Relaxed structures: P-3m1 Ho2O2Se(0001) on R-3m Bi2Te3(0001)

4 cells of Ho2O2Se(0001) on 3 of Bi2Te3(0001), with [2-1-10] along [10-10]; the film is strained by +0.4% and +0.4% in the plane and −0.2% along its normal. The learned potential PET-MAD placed the film on the substrate, for up to three pairs of terminations. DFT then relaxed up to 6 Å on each side of the interface, with the rest of the substrate held and the rest of the film rigid, and the same atoms of each slab alone.

The interface (18 Bi, 24 Ho, 24 O, 12 Se and 27 Te atoms), relaxed in r2SCAN+rVV10:
105
Lattice="0 7.6092 0 -6.5898 -3.8046 0 0 0 64" pbc="T T F"
Te -6.583 -3.8 6.948
Te -4.386 0.005 6.948
Te -2.189 3.81 6.948
Bi -4.386 -2.531 8.655
Bi -6.583 1.273 8.655
Bi -2.19 1.273 8.655
Te -6.586 -1.264 10.719
Te -2.193 -1.264 10.719
Te -4.39 2.54 10.719
Bi -4.393 0 12.755
Bi 0 0 12.755
Bi -2.197 3.805 12.755
Te -4.393 -2.536 14.474
Te -2.197 1.268 14.474
Te 0 5.073 14.474
Te -2.197 -1.268 17.487
Te -4.393 2.536 17.487
Te 0 2.536 17.487
Bi -4.393 0 19.206
Bi 0 0 19.206
Bi -2.197 3.805 19.206
Te -4.393 -2.536 21.244
Te -2.197 1.268 21.244
Te 0 5.073 21.244
Bi -2.197 -1.268 23.282
Bi -4.393 2.536 23.282
Bi 0 2.536 23.282
Te -4.393 0 25.001
Te 0 0 25.001
Te -2.197 3.805 25.001
Te -4.393 -2.536 28.014
Te -2.197 1.268 28.014
Te 0 5.073 28.014
Bi -2.197 -1.268 29.733
Bi -4.393 2.536 29.733
Bi 0 2.536 29.733
Te -4.383 0.036 31.776
Te -0.039 -0.009 31.776
Te -2.171 3.776 31.776
Bi -2.199 1.268 33.803
Bi -4.395 5.071 33.798
Bi -0.002 5.072 33.829
Te -6.532 -1.283 35.522
Te -4.411 2.595 35.523
Te -2.241 6.295 35.521
O -4.416 -2.527 38.429
O -1.09 -0.595 38.446
O -4.409 1.237 38.446
O -1.162 3.194 38.444
Ho -5.522 -0.635 38.971
Ho -2.22 1.279 39.009
Ho -5.502 3.181 38.973
Ho -2.226 5.094 38.971
Se -3.322 -0.628 40.941
Se -0.018 1.278 40.941
Se -3.32 3.186 40.941
Se -0.024 5.083 40.936
Ho -4.417 -2.526 42.898
Ho -1.122 -0.625 42.895
Ho -4.418 1.279 42.895
Ho -1.121 3.182 42.895
O -5.515 -0.624 43.453
O -2.22 1.279 43.453
O -5.515 3.181 43.453
O -2.22 5.083 43.453
O -4.418 -2.526 45.145
O -1.123 -0.624 45.145
O -4.418 1.278 45.145
O -1.123 3.18 45.145
Ho -5.515 -0.624 45.702
Ho -2.22 1.278 45.702
Ho -5.515 3.181 45.702
Ho -2.22 5.083 45.702
Se -3.318 -0.625 47.665
Se -0.023 1.277 47.665
Se -3.318 3.18 47.665
Se -0.023 5.082 47.665
Ho -4.416 -2.526 49.627
Ho -1.121 -0.624 49.627
Ho -4.416 1.278 49.627
Ho -1.121 3.181 49.627
O -5.515 -0.624 50.183
O -2.22 1.279 50.183
O -5.515 3.181 50.183
O -2.22 5.083 50.183
O -4.418 -2.526 51.876
O -1.123 -0.624 51.876
O -4.418 1.278 51.876
O -1.123 3.18 51.876
Ho -5.519 -0.625 52.452
Ho -2.224 1.277 52.452
Ho -5.519 3.18 52.452
Ho -2.224 5.082 52.452
Se -3.318 -0.623 54.449
Se -0.023 1.279 54.449
Se -3.318 3.181 54.449
Se -0.023 5.083 54.449
Ho -4.419 -2.526 56.444
Ho -1.124 -0.624 56.444
Ho -4.419 1.278 56.444
Ho -1.124 3.18 56.444
O -5.516 -0.623 57.014
O -2.222 1.279 57.014
O -5.516 3.181 57.014
O -2.222 5.084 57.014

The strained slab of P-3m1 Ho2O2Se(0001) alone (24 Ho, 24 O and 12 Se atoms), relaxed in r2SCAN+rVV10:
60
Lattice="0 7.6092 0 -6.5898 -3.8046 0 0 0 32" pbc="T T F"
O -4.418 -2.526 6.752
O -1.123 -0.623 6.752
O -4.418 1.279 6.752
O -1.123 3.181 6.752
Ho -5.517 -0.623 7.315
Ho -2.222 1.279 7.315
Ho -5.517 3.181 7.315
Ho -2.222 5.084 7.315
Se -3.32 -0.623 9.273
Se -0.025 1.279 9.273
Se -3.32 3.181 9.273
Se -0.025 5.084 9.273
Ho -4.418 -2.525 11.233
Ho -1.123 -0.623 11.233
Ho -4.418 1.279 11.233
Ho -1.123 3.182 11.233
O -5.516 -0.623 11.789
O -2.221 1.279 11.789
O -5.516 3.182 11.789
O -2.221 5.084 11.789
O -4.419 -2.526 13.481
O -1.124 -0.623 13.481
O -4.419 1.279 13.481
O -1.124 3.181 13.481
Ho -5.516 -0.623 14.038
Ho -2.222 1.279 14.038
Ho -5.516 3.182 14.038
Ho -2.222 5.084 14.038
Se -3.319 -0.624 16.001
Se -0.024 1.278 16.001
Se -3.319 3.181 16.001
Se -0.024 5.083 16.001
Ho -4.418 -2.525 17.963
Ho -1.123 -0.623 17.963
Ho -4.418 1.279 17.963
Ho -1.123 3.182 17.963
O -5.516 -0.623 18.52
O -2.221 1.279 18.52
O -5.516 3.182 18.52
O -2.221 5.084 18.52
O -4.419 -2.526 20.212
O -1.124 -0.623 20.212
O -4.419 1.279 20.212
O -1.124 3.181 20.212
Ho -5.52 -0.624 20.788
Ho -2.225 1.278 20.788
Ho -5.52 3.181 20.788
Ho -2.225 5.083 20.788
Se -3.319 -0.623 22.785
Se -0.024 1.28 22.785
Se -3.319 3.182 22.785
Se -0.024 5.084 22.785
Ho -4.42 -2.526 24.781
Ho -1.125 -0.623 24.781
Ho -4.42 1.279 24.781
Ho -1.125 3.181 24.781
O -5.518 -0.622 25.351
O -2.223 1.28 25.351
O -5.518 3.182 25.351
O -2.223 5.085 25.351
